Relaxed structures: K0.5Ag0.5Ta0.5Nb0.5O3/K0.5Ag0.5NbO3 on K0.5Ag0.5Ta0.5Nb0.5O3(001)

Each layer is strained to the substrate's lattice, and an alloy is one ordered cell. In a superlattice, the layers' middles were held while the interfaces relaxed.

Bulk K0.5Ag0.5NbO3, strained in its (001) plane, started from a⁻a⁻c⁻ tilts (K0.5Ag0.5NbO3), relaxed in r2SCAN:
{"group": "P2/c", "cell": {"a": 5.601, "b": 5.601, "c": 7.972, "beta": 90.0}, "sites": [["Ag", "2f", 0.5, 0, 0.75], ["K", "2e", 0, 0.5, 0.25], ["Nb", "2a", 0, 0, 0], ["Nb", "2b", 0.5, 0.5, 0], ["O", "2e", 0, 0.0003, 0.25], ["O", "2f", 0.5, 0.4996, 0.25], ["O", "4g", 0.2494, 0.2506, 0.5002], ["O", "4g", 0.2505, 0.2495, 0.9998]]}

A superlattice of the two layers (12 Ag, 12 K, 18 Nb, 72 O and 6 Ta atoms), relaxed in r2SCAN:
120
Lattice="5.601 0 0 0 5.601 0 0.0003 0 47.7876" pbc="T T T"
O 4.138 1.366 0.003
Nb 2.793 2.688 -0.003
O 1.47 4.292 -0.001
Nb 0.01 5.48 0.003
O 4.244 4.167 0.072
O 0.05 0.08 1.991
Ag 0.012 2.792 1.994
O 2.716 2.75 1.99
K 2.806 5.594 1.989
O 4.31 4.079 3.867
Nb 5.589 0.121 3.986
O 4.105 1.284 3.987
Nb 2.809 2.912 3.978
O 1.487 4.259 3.987
O 1.331 1.457 4.088
K 2.788 0.032 5.986
Ag 0.011 2.86 5.989
O 2.894 2.856 5.974
O 5.543 5.49 5.971
O 1.351 1.449 7.858
Nb 0 0 7.964
O 4.152 1.351 7.963
Nb 2.801 2.8 7.964
O 1.449 4.25 7.965
O 4.25 4.152 8.07
O 0.058 0.089 9.955
O 2.712 2.741 9.955
Ag 0.004 2.796 9.955
K 2.806 5.596 9.955
O 4.25 4.152 11.839
Nb 0 0 11.946
O 4.152 1.351 11.946
Nb 2.8 2.8 11.946
O 1.449 4.25 11.945
O 1.351 1.449 12.052
K 2.795 0.005 13.937
Ag 5.597 2.805 13.937
O 2.889 2.86 13.937
O 5.543 5.512 13.937
O 1.348 1.434 15.833
Nb 5.588 0.107 15.925
O 4.118 1.293 15.928
Nb 2.803 2.9 15.933
O 1.467 4.238 15.922
O 4.295 4.09 16.033
O 0.048 0.07 17.921
Ag 0.002 2.783 17.919
O 2.72 2.753 17.92
K 2.803 5.589 17.92
O 4.245 4.164 19.842
O 4.138 1.362 19.901
Nb 2.791 2.685 19.914
O 1.47 4.289 19.917
Nb 0.007 5.478 19.91
O 1.315 1.492 19.986
Ag 5.58 2.71 21.908
O 2.854 2.828 21.904
K 2.804 5.555 21.907
O 5.562 5.589 21.902
O 1.37 1.434 23.842
O 4.186 1.393 23.903
Nb 2.808 2.721 23.892
O 1.428 4.236 23.888
O 4.209 4.197 23.939
Ta 0.009 5.515 23.895
O 0.023 0.046 25.879
Ag 0.033 2.758 25.888
O 2.75 2.779 25.889
K 2.82 5.576 25.886
O 4.188 4.203 27.85
O 1.374 1.416 27.903
O 4.172 1.381 27.877
Ta 2.871 2.786 27.874
O 1.389 4.201 27.871
Nb 0.07 5.589 27.876
Ag 0.03 2.795 29.874
O 2.791 2.811 29.863
K 2.817 5.597 29.868
O 5.596 5.588 29.868
Ta 0 0 31.857
O 1.4 1.4 31.855
O 4.2 1.398 31.85
Nb 2.801 2.8 31.857
O 1.401 4.203 31.864
O 4.201 4.201 31.86
K 2.801 0 33.848
O 5.599 0.008 33.847
Ag 0 2.8 33.849
O 2.804 2.795 33.85
Nb 0 0 35.84
O 1.401 1.4 35.842
O 4.199 1.399 35.847
Ta 2.801 2.8 35.84
O 1.402 4.202 35.833
O 4.2 4.201 35.837
K 2.801 0 37.831
Ag 0 2.801 37.831
O 2.797 2.806 37.829
O 0.003 5.593 37.833
O 1.358 1.436 39.802
O 4.165 1.381 39.818
Nb 2.849 2.768 39.824
O 1.405 4.223 39.829
O 4.196 4.201 39.84
Ta 0.046 5.569 39.823
O 0.011 0.045 41.813
Ag 0.028 2.738 41.81
O 2.77 2.786 41.815
K 2.811 5.576 41.812
O 1.377 1.432 43.849
O 4.193 1.403 43.802
Ta 2.804 2.724 43.808
O 1.424 4.232 43.803
O 4.202 4.206 43.764
Nb 0.002 5.509 43.803
Ag 5.582 2.696 45.789
O 2.848 2.839 45.792
K 2.803 5.561 45.792
O 5.566 5.583 45.798
O 1.316 1.494 47.709
